Relaxed surfaces of ScPd5Sn (P4/mmm)

Miller indices refer to the conventional cell with roughly a = 4.0 Å, c = 7.4 Å. A slab's termination, or an adsorbate's site, needn't be the most stable one. Unless it was free, the lattice is the bulk crystal's, which may come from another functional.

A (112) slab (20 Pd, 4 Sc and 4 Sn atoms), relaxed in RPBE:
28
Lattice="5.7972 0 0 0 9.5024 0 0 0 21.9183" pbc="T T F"
Sn 0 1.167 7.465
Pd 1.471 3.536 7.464
Pd 4.326 3.536 7.464
Pd 2.899 5.945 7.602
Pd 1.422 8.368 7.578
Pd 4.375 8.368 7.578
Sc 0 5.951 7.708
Pd 1.448 1.746 9.718
Pd 4.349 1.746 9.718
Sn 2.899 8.981 9.724
Pd 0 4.193 9.812
Sc 2.899 4.207 9.815
Pd 1.451 6.676 9.946
Pd 4.346 6.676 9.946
Pd 1.447 9.453 11.973
Pd 4.35 9.453 11.973
Sc 0 2.419 12.104
Pd 2.899 2.433 12.107
Pd 1.45 4.88 12.201
Pd 4.347 4.88 12.201
Sn 0 7.148 12.194
Sc 2.899 0.675 14.21
Pd 0 0.681 14.316
Pd 1.477 7.76 14.34
Pd 4.32 7.76 14.34
Pd 1.427 3.09 14.454
Pd 4.37 3.09 14.454
Sn 2.899 5.459 14.454

A (112) slab with O added as an adsorbate (1 O, 40 Pd, 8 Sc and 8 Sn atoms), relaxed in RPBE with the first 28 atoms held:
57
Lattice="5.7972 9.5024 0 -5.7972 9.5024 0 0 0 21.9183" pbc="T T F"
Sn 0 1.167 6.215
Pd -1.471 3.536 6.214
Pd 1.471 3.536 6.214
Sn 0 10.67 6.215
Pd -1.471 13.038 6.214
Pd 1.471 13.038 6.214
Pd -4.375 8.368 6.328
Pd -1.422 8.368 6.328
Pd 1.422 8.368 6.328
Pd 4.375 8.368 6.328
Pd -2.899 5.945 6.352
Pd 2.899 5.945 6.352
Sc 0 5.951 6.458
Sc 0 15.454 6.458
Sn -2.899 8.981 8.474
Sn 2.899 8.981 8.474
Pd -4.349 11.249 8.468
Pd -1.448 11.249 8.468
Pd 1.448 11.249 8.468
Pd 4.349 11.249 8.468
Pd 0 4.193 8.562
Sc -2.899 13.709 8.565
Pd 0 13.696 8.562
Sc 2.899 13.709 8.565
Pd -1.451 6.676 8.696
Pd 1.451 6.676 8.696
Pd -1.451 16.178 8.696
Pd 1.451 16.178 8.696
Pd -4.334 9.462 10.731
Pd -1.45 9.458 10.724
Pd 1.454 9.466 10.725
Pd 4.354 9.485 10.74
Sc -0.013 11.926 10.848
Sc 0 2.416 10.862
Pd -1.459 4.895 10.941
Sn 0.004 7.167 10.928
Pd -2.897 11.947 10.856
Pd 2.895 11.95 10.855
Pd -1.461 14.405 10.935
Pd 1.439 14.392 10.947
Sn -0.003 16.681 10.918
Pd 1.421 4.873 10.968
Sc 2.914 10.186 12.968
Pd -0.073 0.669 13.099
Pd -4.351 7.693 13.072
Pd -1.464 7.729 13.081
Pd 4.292 7.747 13.051
Pd 1.457 7.774 13.098
Pd 0.017 10.188 13.063
Pd -1.446 3.139 13.191
Pd 1.44 3.17 13.23
Sn -2.906 5.459 13.2
Sn 2.874 5.47 13.183
Sc -2.905 10.188 13.176
Pd 1.43 12.602 13.197
Pd -1.385 12.651 13.175
O -4.249 10.848 14.363

A (112) slab with O added as an adsorbate (1 O, 40 Pd, 8 Sc and 8 Sn atoms), relaxed in RPBE with the first 28 atoms held:
57
Lattice="5.7972 9.5024 0 -5.7972 9.5024 0 0 0 21.9183" pbc="T T F"
Sn 0 1.167 6.215
Pd -1.471 3.536 6.214
Pd 1.471 3.536 6.214
Sn 0 10.67 6.215
Pd -1.471 13.038 6.214
Pd 1.471 13.038 6.214
Pd -4.375 8.368 6.328
Pd -1.422 8.368 6.328
Pd 1.422 8.368 6.328
Pd 4.375 8.368 6.328
Pd -2.899 5.945 6.352
Pd 2.899 5.945 6.352
Sc 0 5.951 6.458
Sc 0 15.454 6.458
Sn -2.899 8.981 8.474
Sn 2.899 8.981 8.474
Pd -4.349 11.249 8.468
Pd -1.448 11.249 8.468
Pd 1.448 11.249 8.468
Pd 4.349 11.249 8.468
Pd 0 4.193 8.562
Sc -2.899 13.709 8.565
Pd 0 13.696 8.562
Sc 2.899 13.709 8.565
Pd -1.451 6.676 8.696
Pd 1.451 6.676 8.696
Pd -1.451 16.178 8.696
Pd 1.451 16.178 8.696
Pd -4.344 9.464 10.712
Pd -1.461 9.457 10.73
Pd 1.441 9.466 10.719
Pd 4.336 9.489 10.73
Sc -0.009 11.934 10.845
Pd 2.876 11.957 10.849
Sc -0.007 2.406 10.855
Pd 1.44 4.885 10.94
Sn 0.004 7.166 10.913
Pd -2.9 11.951 10.867
Pd -1.468 14.413 10.942
Sn 0.002 16.691 10.931
Pd -1.441 4.882 10.951
Pd 1.441 14.426 10.978
Pd 4.249 7.71 13.04
Sc 2.897 10.165 12.964
Pd -0.067 0.625 13.097
Pd -4.339 7.654 13.128
Pd -1.448 7.682 13.051
Pd 1.433 7.75 13.088
Sc -2.861 10.227 13.135
Pd 0.005 10.184 13.062
Pd -1.453 3.058 13.179
Pd 1.372 3.15 13.181
Sn -2.884 5.407 13.209
Sn 2.848 5.446 13.213
Pd 1.424 12.573 13.213
Pd -1.396 12.659 13.201
O -4.184 9.486 14.287

A (112) slab with OH added as an adsorbate (1 H, 1 O, 40 Pd, 8 Sc and 8 Sn atoms), relaxed in RPBE with the first 28 atoms held:
58
Lattice="5.7972 9.5024 0 -5.7972 9.5024 0 0 0 21.9183" pbc="T T F"
Sn 0 1.167 6.215
Pd -1.471 3.536 6.214
Pd 1.471 3.536 6.214
Sn 0 10.67 6.215
Pd -1.471 13.038 6.214
Pd 1.471 13.038 6.214
Pd -4.375 8.368 6.328
Pd -1.422 8.368 6.328
Pd 1.422 8.368 6.328
Pd 4.375 8.368 6.328
Pd -2.899 5.945 6.352
Pd 2.899 5.945 6.352
Sc 0 5.951 6.458
Sc 0 15.454 6.458
Sn -2.899 8.981 8.474
Sn 2.899 8.981 8.474
Pd -4.349 11.249 8.468
Pd -1.448 11.249 8.468
Pd 1.448 11.249 8.468
Pd 4.349 11.249 8.468
Pd 0 4.193 8.562
Sc -2.899 13.709 8.565
Pd 0 13.696 8.562
Sc 2.899 13.709 8.565
Pd -1.451 6.676 8.696
Pd 1.451 6.676 8.696
Pd -1.451 16.178 8.696
Pd 1.451 16.178 8.696
Pd -4.333 9.476 10.748
Pd -1.449 9.462 10.725
Pd 1.447 9.466 10.717
Pd 4.354 9.476 10.716
Sc -0.009 11.931 10.845
Sc 0.008 2.426 10.853
Pd -1.457 4.893 10.943
Sn 0.002 7.164 10.932
Pd -2.896 11.938 10.864
Pd 2.898 11.949 10.851
Pd -1.458 14.404 10.931
Sn 0.002 16.676 10.922
Pd 1.428 4.87 10.961
Pd 1.444 14.394 10.95
Sc 2.898 10.189 12.946
Pd -0.07 0.694 13.043
Pd -4.34 7.737 13.064
Pd -1.471 7.758 13.075
Pd 1.461 7.783 13.095
Pd 4.308 7.762 13.067
Pd 0.008 10.203 13.055
Pd -1.434 3.128 13.184
Pd 1.436 3.162 13.207
Sn -2.902 5.474 13.201
Sn 2.888 5.49 13.184
Sc -2.902 10.208 13.166
Pd 1.443 12.605 13.199
Pd -1.377 12.675 13.16
O -3.664 10.793 14.86
H -4.141 10.713 15.696

A (112) slab with OH added as an adsorbate (1 H, 1 O, 40 Pd, 8 Sc and 8 Sn atoms), relaxed in RPBE with the first 28 atoms held:
58
Lattice="5.7972 9.5024 0 -5.7972 9.5024 0 0 0 21.9183" pbc="T T F"
Sn 0 1.167 6.215
Pd -1.471 3.536 6.214
Pd 1.471 3.536 6.214
Sn 0 10.67 6.215
Pd -1.471 13.038 6.214
Pd 1.471 13.038 6.214
Pd -4.375 8.368 6.328
Pd -1.422 8.368 6.328
Pd 1.422 8.368 6.328
Pd 4.375 8.368 6.328
Pd -2.899 5.945 6.352
Pd 2.899 5.945 6.352
Sc 0 5.951 6.458
Sc 0 15.454 6.458
Sn -2.899 8.981 8.474
Sn 2.899 8.981 8.474
Pd -4.349 11.249 8.468
Pd -1.448 11.249 8.468
Pd 1.448 11.249 8.468
Pd 4.349 11.249 8.468
Pd 0 4.193 8.562
Sc -2.899 13.709 8.565
Pd 0 13.696 8.562
Sc 2.899 13.709 8.565
Pd -1.451 6.676 8.696
Pd 1.451 6.676 8.696
Pd -1.451 16.178 8.696
Pd 1.451 16.178 8.696
Pd -4.334 9.471 10.746
Pd -1.464 9.471 10.746
Pd 1.446 9.469 10.712
Pd 4.352 9.469 10.712
Sc 0.011 2.424 10.845
Sc -0.011 11.926 10.845
Pd -1.449 4.891 10.949
Pd 1.447 4.896 10.937
Sn -0.002 7.173 10.924
Pd -2.899 11.942 10.873
Pd 2.899 11.949 10.853
Pd -1.447 14.398 10.937
Pd 1.449 14.393 10.949
Sn 0.002 16.676 10.924
Sc 2.899 10.181 12.946
Pd -0.035 0.696 13.045
Pd 0.035 10.198 13.045
Pd -4.34 7.732 13.061
Pd -1.457 7.732 13.061
Pd 1.474 7.77 13.081
Pd 4.323 7.77 13.081
Pd -1.439 3.108 13.195
Pd 1.395 3.168 13.173
Sn -2.899 5.463 13.206
Sn 2.899 5.488 13.186
Pd 1.439 12.611 13.195
Pd -1.395 12.67 13.173
Sc -2.899 10.218 13.272
O -2.899 10.36 15.148
H -2.899 10.509 16.1
